Relaxed structures: Pm-3m Mg3NF3(100) on F-43m GaAs(110)

4 cells of Mg3NF3(100) on 3 of GaAs(110), with [011] along [001]; the film is strained by +1.3% and −4.5% in the plane and +1.0% along its normal. The learned potential PET-MAD placed the film on the substrate, for up to three pairs of terminations. DFT then relaxed up to 6 Å on each side of the interface, with the rest of the substrate held and the rest of the film rigid, and the same atoms of each slab alone.

The interface (36 As, 60 F, 36 Ga, 60 Mg and 20 N atoms), relaxed in r2SCAN+rVV10:
212
Lattice="0 5.6497 0 -11.9848 0 0 0 0 57.6" pbc="T T F"
As -7.998 1.229 6.681
As -4.003 1.229 6.681
As -0.008 1.229 6.681
Ga -9.995 2.421 7.35
Ga -6 2.421 7.35
Ga -2.005 2.421 7.35
Ga -7.991 0.015 8.834
Ga -3.996 0.015 8.834
Ga -0.001 0.015 8.834
As -9.99 4.246 8.934
As -5.995 4.246 8.934
As -2 4.246 8.934
As -7.991 1.387 10.9
As -3.996 1.387 10.9
As -0.001 1.387 10.9
Ga -9.987 2.811 10.931
Ga -5.992 2.811 10.931
Ga -1.998 2.811 10.931
Ga -7.99 0 12.913
Ga -3.995 0 12.913
Ga 0 0 12.913
As -9.987 4.237 12.913
As -5.992 4.237 12.913
As -1.997 4.237 12.913
As -7.99 1.412 14.911
As -3.995 1.412 14.911
As 0 1.412 14.911
Ga -9.987 2.825 14.911
Ga -5.992 2.825 14.911
Ga -1.997 2.825 14.911
Ga -7.99 0 16.908
Ga -3.995 0 16.908
Ga 0 0 16.908
As -9.987 4.237 16.908
As -5.992 4.237 16.908
As -1.997 4.237 16.908
As -7.99 1.412 18.905
As -3.995 1.412 18.905
As 0 1.412 18.905
Ga -9.987 2.825 18.905
Ga -5.992 2.825 18.905
Ga -1.997 2.825 18.905
Ga -7.99 0 20.903
Ga -3.995 0 20.903
Ga 0 0 20.903
As -9.987 4.237 20.903
As -5.992 4.237 20.903
As -1.997 4.237 20.903
As -7.99 1.412 22.9
As -3.995 1.412 22.9
As 0 1.412 22.9
Ga -9.987 2.825 22.9
Ga -5.992 2.825 22.9
Ga -1.997 2.825 22.9
Ga -3.991 0.013 24.934
As -9.982 4.212 24.921
As -5.983 4.243 24.87
As -1.998 4.244 24.869
Ga -11.976 5.642 24.888
Ga -7.988 5.643 24.89
As -7.925 1.434 26.897
As -0.047 1.433 26.893
Ga -9.979 2.775 26.93
Ga -5.882 2.865 26.872
Ga -2.091 2.859 26.866
As -3.987 1.358 27.003
Ga -7.95 5.235 28.457
Ga -0.015 5.234 28.451
As -2.08 4.105 28.945
As -9.977 4.045 29.045
As -5.88 4.11 28.953
Ga -3.973 0.099 29.192
N -3.956 0.826 31.044
Mg -5.553 2.361 31.201
Mg -2.351 2.361 31.189
F -6.941 0.85 31.48
F -0.96 0.848 31.457
F -3.953 3.65 31.704
Mg -5.511 5.068 31.768
Mg -2.391 5.067 31.756
Mg -11.421 2.247 31.917
Mg -8.463 2.247 31.927
N -6.98 3.653 31.946
N -0.921 3.651 31.938
Mg -11.408 5.046 31.927
Mg -8.474 5.047 31.938
N -9.942 0.827 31.951
F -9.941 3.644 32.148
F -5.347 5.2 33.811
F -2.549 5.202 33.801
Mg -9.944 0.836 34.044
Mg -6.87 3.616 33.989
Mg -1.028 3.618 33.983
F -11.488 5.101 34.045
F -8.397 5.101 34.049
Mg -3.947 0.935 34.102
F -11.484 2.211 34.053
F -8.401 2.211 34.056
F -5.373 2.256 34.056
F -2.523 2.258 34.056
N -9.941 0.845 36.15
Mg -11.443 2.261 36.125
Mg -8.439 2.261 36.126
Mg -5.444 2.263 36.148
Mg -2.451 2.264 36.147
F -9.941 3.67 36.126
N -6.923 3.68 36.126
F -3.948 3.68 36.145
N -0.973 3.681 36.125
Mg -11.446 5.084 36.117
Mg -8.436 5.084 36.118
F -6.929 0.85 36.156
N -3.947 0.839 36.164
F -0.967 0.85 36.155
Mg -5.445 5.09 36.167
Mg -2.45 5.09 36.17
Mg -9.94 0.847 38.259
Mg -3.947 0.847 38.259
F -11.438 2.26 38.259
F -8.441 2.26 38.259
F -5.445 2.26 38.259
F -2.449 2.26 38.259
Mg -6.943 3.672 38.259
Mg -0.951 3.672 38.259
F -11.438 5.085 38.259
F -8.441 5.085 38.259
F -5.445 5.085 38.259
F -2.449 5.085 38.259
N -9.94 0.847 40.37
F -6.943 0.847 40.37
N -3.947 0.847 40.37
F -0.951 0.847 40.37
Mg -11.438 2.26 40.37
Mg -8.441 2.26 40.37
Mg -5.445 2.26 40.37
Mg -2.449 2.26 40.37
F -9.94 3.672 40.37
N -6.943 3.672 40.37
F -3.947 3.672 40.37
N -0.951 3.672 40.37
Mg -11.438 5.085 40.37
Mg -8.441 5.085 40.37
Mg -5.445 5.085 40.37
Mg -2.449 5.085 40.37
Mg -9.94 0.847 42.481
Mg -3.947 0.847 42.481
F -11.438 2.26 42.481
F -8.441 2.26 42.481
F -5.445 2.26 42.481
F -2.449 2.26 42.481
Mg -6.943 3.672 42.481
Mg -0.951 3.672 42.481
F -11.438 5.085 42.481
F -8.441 5.085 42.481
F -5.445 5.085 42.481
F -2.449 5.085 42.481
N -9.94 0.847 44.593
F -6.943 0.847 44.593
N -3.947 0.847 44.593
F -0.951 0.847 44.593
Mg -11.438 2.26 44.593
Mg -8.441 2.26 44.593
Mg -5.445 2.26 44.593
Mg -2.449 2.26 44.593
F -9.94 3.672 44.593
N -6.943 3.672 44.593
F -3.947 3.672 44.593
N -0.951 3.672 44.593
Mg -11.438 5.085 44.593
Mg -8.441 5.085 44.593
Mg -5.445 5.085 44.593
Mg -2.449 5.085 44.593
Mg -9.941 0.846 46.704
Mg -3.949 0.846 46.704
F -11.44 2.258 46.703
F -8.443 2.259 46.703
F -5.448 2.258 46.703
F -2.451 2.259 46.703
Mg -6.945 3.671 46.704
Mg -0.953 3.671 46.704
F -11.439 5.084 46.703
F -8.444 5.083 46.703
F -5.447 5.084 46.703
F -2.452 5.083 46.703
N -9.942 0.845 48.81
F -6.946 0.845 48.797
N -3.95 0.845 48.81
F -0.954 0.845 48.797
Mg -11.442 2.257 48.835
Mg -8.445 2.259 48.837
Mg -5.449 2.257 48.835
Mg -2.453 2.259 48.837
F -9.942 3.67 48.797
N -6.946 3.67 48.81
F -3.95 3.67 48.797
N -0.953 3.67 48.81
Mg -11.441 5.084 48.837
Mg -8.445 5.082 48.835
Mg -5.449 5.084 48.837
Mg -2.453 5.082 48.835
Mg -9.942 0.845 50.877
Mg -3.949 0.845 50.877
F -11.443 2.258 50.947
F -8.447 2.26 50.947
F -5.45 2.258 50.947
F -2.454 2.26 50.947
Mg -6.946 3.67 50.877
Mg -0.953 3.67 50.877
F -11.443 5.085 50.947
F -8.446 5.083 50.947
F -5.45 5.085 50.947
F -2.454 5.083 50.947

The strained slab of Pm-3m Mg3NF3(100) alone (60 F, 60 Mg and 20 N atoms), relaxed in r2SCAN+rVV10:
140
Lattice="0 5.6497 0 -11.9848 0 0 0 0 33.6" pbc="T T F"
F -6.937 0.836 7.162
F -0.944 0.836 7.162
F -9.933 3.661 7.162
F -3.941 3.661 7.162
N -9.933 0.836 7.448
N -3.941 0.836 7.448
Mg -11.431 2.248 7.407
Mg -8.435 2.248 7.407
Mg -5.439 2.248 7.407
Mg -2.442 2.248 7.407
N -6.937 3.661 7.448
N -0.944 3.661 7.448
Mg -11.431 5.073 7.407
Mg -8.435 5.073 7.407
Mg -5.439 5.073 7.407
Mg -2.442 5.073 7.407
F -11.431 2.247 9.542
F -8.435 2.249 9.542
F -5.438 2.247 9.542
F -2.442 2.249 9.542
F -11.431 5.074 9.542
F -8.434 5.072 9.542
F -5.438 5.074 9.542
F -2.442 5.072 9.542
Mg -9.932 0.836 9.551
Mg -3.939 0.836 9.551
Mg -6.936 3.661 9.551
Mg -0.943 3.661 9.551
N -9.931 0.837 11.667
F -6.935 0.837 11.664
N -3.939 0.837 11.667
F -0.943 0.837 11.664
Mg -11.429 2.249 11.669
Mg -8.433 2.249 11.669
Mg -5.437 2.249 11.669
Mg -2.441 2.249 11.669
F -9.931 3.661 11.664
N -6.935 3.661 11.667
F -3.939 3.661 11.664
N -0.943 3.661 11.667
Mg -11.429 5.074 11.669
Mg -8.433 5.074 11.669
Mg -5.437 5.074 11.669
Mg -2.441 5.074 11.669
Mg -9.93 0.837 13.785
Mg -3.938 0.837 13.785
F -11.428 2.25 13.785
F -8.432 2.25 13.785
F -5.436 2.25 13.785
F -2.44 2.25 13.785
Mg -6.934 3.662 13.785
Mg -0.942 3.662 13.785
F -11.428 5.074 13.785
F -8.432 5.074 13.785
F -5.436 5.074 13.785
F -2.44 5.074 13.785
N -9.93 0.837 15.896
F -6.934 0.837 15.896
N -3.938 0.837 15.896
F -0.942 0.837 15.896
Mg -11.428 2.25 15.896
Mg -8.432 2.25 15.896
Mg -5.436 2.25 15.896
Mg -2.44 2.25 15.896
F -9.93 3.662 15.896
N -6.934 3.662 15.896
F -3.938 3.662 15.896
N -0.942 3.662 15.896
Mg -11.428 5.074 15.896
Mg -8.432 5.074 15.896
Mg -5.436 5.074 15.896
Mg -2.44 5.074 15.896
Mg -9.93 0.837 18.008
Mg -3.938 0.837 18.008
F -11.428 2.25 18.008
F -8.432 2.25 18.008
F -5.436 2.25 18.008
F -2.44 2.25 18.008
Mg -6.934 3.662 18.008
Mg -0.942 3.662 18.008
F -11.428 5.074 18.008
F -8.432 5.074 18.008
F -5.436 5.074 18.008
F -2.44 5.074 18.008
N -9.93 0.837 20.119
F -6.934 0.837 20.119
N -3.938 0.837 20.119
F -0.942 0.837 20.119
Mg -11.428 2.25 20.119
Mg -8.432 2.25 20.119
Mg -5.436 2.25 20.119
Mg -2.44 2.25 20.119
F -9.93 3.662 20.119
N -6.934 3.662 20.119
F -3.938 3.662 20.119
N -0.942 3.662 20.119
Mg -11.428 5.074 20.119
Mg -8.432 5.074 20.119
Mg -5.436 5.074 20.119
Mg -2.44 5.074 20.119
Mg -9.932 0.836 22.231
Mg -3.939 0.836 22.231
F -11.431 2.248 22.23
F -8.434 2.249 22.23
F -5.438 2.248 22.23
F -2.441 2.249 22.23
Mg -6.936 3.661 22.231
Mg -0.943 3.661 22.231
F -11.43 5.073 22.23
F -8.434 5.072 22.23
F -5.437 5.073 22.23
F -2.442 5.072 22.23
N -9.933 0.835 24.336
F -6.937 0.835 24.323
N -3.94 0.835 24.336
F -0.944 0.835 24.323
F -9.933 3.66 24.323
N -6.936 3.66 24.336
F -3.94 3.66 24.323
N -0.944 3.66 24.336
Mg -11.432 2.247 24.362
Mg -8.435 2.249 24.363
Mg -5.44 2.247 24.362
Mg -2.443 2.249 24.363
Mg -11.432 5.074 24.363
Mg -8.436 5.072 24.362
Mg -5.439 5.074 24.363
Mg -2.443 5.072 24.362
Mg -9.932 0.835 26.403
Mg -3.94 0.835 26.403
Mg -6.936 3.66 26.403
Mg -0.944 3.66 26.403
F -11.433 2.247 26.474
F -8.437 2.249 26.473
F -5.441 2.247 26.474
F -2.445 2.249 26.473
F -11.433 5.074 26.473
F -8.437 5.072 26.474
F -5.441 5.074 26.473
F -2.444 5.072 26.474

The interface (36 As, 60 F, 36 Ga, 60 Mg and 20 N atoms), relaxed in r2SCAN+rVV10:
212
Lattice="0 5.6497 0 -11.9848 0 0 0 0 60.48" pbc="T T F"
As -7.998 1.229 7.925
As -4.003 1.229 7.925
As -0.008 1.229 7.925
Ga -9.995 2.421 8.595
Ga -6 2.421 8.595
Ga -2.005 2.421 8.595
Ga -7.991 0.015 10.079
Ga -3.996 0.015 10.079
Ga -0.001 0.015 10.079
As -9.99 4.246 10.179
As -5.995 4.246 10.179
As -2 4.246 10.179
As -7.991 1.387 12.145
As -3.996 1.387 12.145
As -0.001 1.387 12.145
Ga -9.987 2.811 12.176
Ga -5.992 2.811 12.176
Ga -1.998 2.811 12.176
Ga -7.99 0 14.158
Ga -3.995 0 14.158
Ga 0 0 14.158
As -9.987 4.237 14.158
As -5.992 4.237 14.158
As -1.997 4.237 14.158
As -7.99 1.412 16.155
As -3.995 1.412 16.155
As 0 1.412 16.155
Ga -9.987 2.825 16.155
Ga -5.992 2.825 16.155
Ga -1.997 2.825 16.155
Ga -7.99 0 18.153
Ga -3.995 0 18.153
Ga 0 0 18.153
As -9.987 4.237 18.153
As -5.992 4.237 18.153
As -1.997 4.237 18.153
As -7.99 1.412 20.15
As -3.995 1.412 20.15
As 0 1.412 20.15
Ga -9.987 2.825 20.15
Ga -5.992 2.825 20.15
Ga -1.997 2.825 20.15
Ga -7.99 0 22.148
Ga -3.995 0 22.148
Ga 0 0 22.148
As -9.987 4.237 22.148
As -5.992 4.237 22.148
As -1.997 4.237 22.148
As -7.99 1.412 24.145
As -3.995 1.412 24.145
As 0 1.412 24.145
Ga -9.987 2.825 24.145
Ga -5.992 2.825 24.145
Ga -1.997 2.825 24.145
As -1.999 4.229 26.149
Ga -7.992 5.638 26.133
Ga -3.997 5.643 26.127
Ga -0.001 5.644 26.128
As -9.989 4.217 26.168
As -5.994 4.217 26.168
As -7.993 1.421 28.146
As -3.973 1.434 28.124
As -0.026 1.436 28.124
Ga -10.006 2.83 28.219
Ga -5.979 2.827 28.219
Ga -2 2.89 28.219
Ga -7.994 5.252 29.742
Ga -3.965 5.274 29.717
Ga -0.035 5.274 29.716
As -10.018 4.077 30.344
As -5.969 4.079 30.34
As -2 4.046 30.401
F -3.556 5.431 33.125
F -0.53 5.431 33.129
F -9.508 2.575 33.245
F -6.571 2.575 33.241
F -3.553 2.585 33.173
F -0.532 2.585 33.176
Mg -10.998 3.984 33.249
Mg -5.076 3.984 33.243
F -9.505 5.432 33.209
F -6.575 5.431 33.204
Mg -8.039 1.193 33.335
Mg -2.043 1.198 33.26
F -5.039 1.181 35.346
N -2.045 1.178 35.317
Mg -9.535 2.593 35.344
Mg -6.54 2.593 35.341
Mg -3.546 2.594 35.302
Mg -0.544 2.594 35.304
N -11.035 4.007 35.327
N -5.04 4.008 35.323
F -2.045 4.006 35.31
Mg -9.536 5.417 35.334
Mg -6.539 5.417 35.33
Mg -3.547 5.417 35.292
Mg -0.543 5.417 35.295
F -11.036 1.18 35.35
N -8.037 1.178 35.376
F -8.037 4.005 35.37
Mg -2.046 1.178 37.439
F -3.538 2.595 37.435
F -0.553 2.595 37.437
Mg -11.044 4.009 37.446
Mg -5.031 4.009 37.445
F -3.538 5.418 37.437
F -0.553 5.418 37.438
Mg -8.037 1.178 37.459
F -9.544 2.596 37.453
F -6.53 2.596 37.452
F -9.544 5.416 37.454
F -6.53 5.416 37.453
F -11.034 1.181 39.562
N -8.037 1.181 39.562
F -5.041 1.181 39.562
N -2.045 1.181 39.562
Mg -9.535 2.594 39.562
Mg -6.539 2.594 39.562
Mg -3.543 2.594 39.562
Mg -0.547 2.594 39.562
N -11.034 4.006 39.562
F -8.037 4.006 39.562
N -5.041 4.006 39.562
F -2.045 4.006 39.562
Mg -9.535 5.419 39.562
Mg -6.539 5.419 39.562
Mg -3.543 5.419 39.562
Mg -0.547 5.419 39.562
Mg -8.037 1.181 41.673
Mg -2.045 1.181 41.673
F -9.535 2.594 41.673
F -6.539 2.594 41.673
F -3.543 2.594 41.673
F -0.547 2.594 41.673
Mg -11.034 4.006 41.673
Mg -5.041 4.006 41.673
F -9.535 5.419 41.673
F -6.539 5.419 41.673
F -3.543 5.419 41.673
F -0.547 5.419 41.673
F -11.034 1.181 43.784
N -8.037 1.181 43.784
F -5.041 1.181 43.784
N -2.045 1.181 43.784
Mg -9.535 2.594 43.784
Mg -6.539 2.594 43.784
Mg -3.543 2.594 43.784
Mg -0.547 2.594 43.784
N -11.034 4.006 43.784
F -8.037 4.006 43.784
N -5.041 4.006 43.784
F -2.045 4.006 43.784
Mg -9.535 5.419 43.784
Mg -6.539 5.419 43.784
Mg -3.543 5.419 43.784
Mg -0.547 5.419 43.784
Mg -8.037 1.181 45.895
Mg -2.045 1.181 45.895
F -9.535 2.594 45.895
F -6.539 2.594 45.895
F -3.543 2.594 45.895
F -0.547 2.594 45.895
Mg -11.034 4.006 45.895
Mg -5.041 4.006 45.895
F -9.535 5.419 45.895
F -6.539 5.419 45.895
F -3.543 5.419 45.895
F -0.547 5.419 45.895
F -11.034 1.181 47.999
N -8.038 1.181 48.007
F -5.042 1.181 47.999
N -2.046 1.181 48.007
Mg -9.537 2.593 48.014
Mg -6.541 2.594 48.015
Mg -3.545 2.593 48.014
Mg -0.548 2.594 48.015
N -11.034 4.005 48.007
F -8.038 4.005 47.999
N -5.042 4.005 48.007
F -2.046 4.005 47.999
Mg -9.537 5.418 48.015
Mg -6.541 5.418 48.014
Mg -3.545 5.418 48.015
Mg -0.549 5.418 48.014
Mg -8.04 1.18 50.131
Mg -2.047 1.18 50.131
F -9.539 2.59 50.124
F -6.541 2.591 50.124
F -3.546 2.59 50.124
F -0.549 2.591 50.124
Mg -11.036 4.005 50.131
Mg -5.043 4.005 50.131
F -9.537 5.416 50.124
F -6.543 5.415 50.124
F -3.545 5.416 50.124
F -0.55 5.415 50.124
N -8.041 1.179 52.228
N -2.049 1.179 52.228
N -11.038 4.004 52.228
N -5.045 4.004 52.228
Mg -9.541 2.591 52.288
Mg -6.544 2.593 52.29
Mg -3.548 2.591 52.288
Mg -0.551 2.593 52.29
Mg -9.54 5.418 52.29
Mg -6.545 5.416 52.288
Mg -3.548 5.418 52.29
Mg -0.552 5.416 52.288
F -11.037 1.178 52.556
F -5.045 1.178 52.556
F -8.041 4.003 52.556
F -2.049 4.003 52.556

The strained slab of Pm-3m Mg3NF3(100) alone (60 F, 60 Mg and 20 N atoms), relaxed in r2SCAN+rVV10:
140
Lattice="0 5.6497 0 -11.9848 0 0 0 0 33.6" pbc="T T F"
F -9.537 2.6 7.103
F -6.538 2.6 7.103
F -3.544 2.6 7.103
F -0.547 2.601 7.103
F -9.537 5.427 7.103
F -6.539 5.427 7.103
F -3.544 5.426 7.103
F -0.547 5.426 7.103
Mg -8.037 1.188 7.204
Mg -2.045 1.188 7.204
Mg -11.034 4.013 7.204
Mg -5.041 4.013 7.204
Mg -9.535 2.601 9.24
Mg -6.539 2.601 9.24
Mg -3.543 2.601 9.24
Mg -0.547 2.601 9.24
Mg -9.535 5.426 9.24
Mg -6.539 5.426 9.24
Mg -3.543 5.426 9.24
Mg -0.547 5.426 9.239
F -11.033 1.188 9.264
N -8.037 1.188 9.257
F -5.041 1.188 9.264
N -2.045 1.188 9.257
N -11.033 4.013 9.257
F -8.037 4.013 9.265
N -5.041 4.013 9.257
F -2.045 4.013 9.264
Mg -8.037 1.189 11.368
Mg -2.044 1.189 11.368
F -9.535 2.601 11.362
F -6.538 2.601 11.362
F -3.542 2.602 11.362
F -0.546 2.601 11.362
Mg -11.033 4.014 11.368
Mg -5.04 4.014 11.368
F -9.535 5.426 11.362
F -6.539 5.426 11.362
F -3.542 5.426 11.362
F -0.546 5.426 11.362
F -11.032 1.189 13.48
N -8.036 1.189 13.48
F -5.04 1.189 13.48
N -2.043 1.189 13.48
Mg -9.534 2.602 13.48
Mg -6.538 2.602 13.48
Mg -3.541 2.602 13.48
Mg -0.545 2.602 13.48
N -11.032 4.014 13.48
F -8.036 4.014 13.48
N -5.04 4.014 13.48
F -2.043 4.014 13.48
Mg -9.534 5.427 13.48
Mg -6.538 5.427 13.48
Mg -3.541 5.427 13.48
Mg -0.545 5.427 13.48
Mg -8.036 1.189 15.592
Mg -2.043 1.189 15.592
F -9.534 2.602 15.592
F -6.538 2.602 15.592
F -3.541 2.602 15.592
F -0.545 2.602 15.592
Mg -11.032 4.014 15.592
Mg -5.04 4.014 15.592
F -9.534 5.427 15.592
F -6.538 5.427 15.592
F -3.541 5.427 15.592
F -0.545 5.427 15.592
F -11.032 1.189 17.703
N -8.036 1.189 17.703
F -5.04 1.189 17.703
N -2.043 1.189 17.703
Mg -9.534 2.602 17.703
Mg -6.538 2.602 17.703
Mg -3.541 2.602 17.703
Mg -0.545 2.602 17.703
N -11.032 4.014 17.703
F -8.036 4.014 17.703
N -5.04 4.014 17.703
F -2.043 4.014 17.703
Mg -9.534 5.427 17.703
Mg -6.538 5.427 17.703
Mg -3.541 5.427 17.703
Mg -0.545 5.427 17.703
Mg -8.036 1.189 19.814
Mg -2.043 1.189 19.814
F -9.534 2.602 19.814
F -6.538 2.602 19.814
F -3.541 2.602 19.814
F -0.545 2.602 19.814
Mg -11.032 4.014 19.814
Mg -5.04 4.014 19.814
F -9.534 5.427 19.814
F -6.538 5.427 19.814
F -3.541 5.427 19.814
F -0.545 5.427 19.814
F -11.032 1.189 21.917
N -8.037 1.189 21.925
F -5.04 1.189 21.917
N -2.044 1.189 21.925
Mg -9.536 2.601 21.932
Mg -6.539 2.602 21.933
Mg -3.543 2.601 21.932
Mg -0.547 2.602 21.933
N -11.033 4.014 21.925
F -8.036 4.013 21.917
N -5.04 4.014 21.925
F -2.044 4.013 21.917
Mg -9.535 5.426 21.933
Mg -6.54 5.426 21.932
Mg -3.543 5.426 21.933
Mg -0.547 5.426 21.932
Mg -8.038 1.188 24.05
Mg -2.046 1.188 24.05
F -9.537 2.599 24.043
F -6.54 2.599 24.043
F -3.545 2.599 24.043
F -0.547 2.599 24.043
Mg -11.034 4.013 24.05
Mg -5.042 4.013 24.05
F -9.536 5.424 24.043
F -6.541 5.423 24.043
F -3.543 5.424 24.043
F -0.549 5.423 24.043
N -8.04 1.187 26.147
N -2.047 1.187 26.147
N -11.036 4.012 26.147
N -5.043 4.012 26.147
Mg -9.539 2.599 26.206
Mg -6.542 2.601 26.209
Mg -3.547 2.599 26.206
Mg -0.55 2.601 26.209
Mg -9.539 5.426 26.209
Mg -6.543 5.424 26.206
Mg -3.546 5.426 26.209
Mg -0.551 5.424 26.206
F -11.036 1.186 26.474
F -5.043 1.186 26.474
F -8.039 4.011 26.474
F -2.047 4.011 26.474
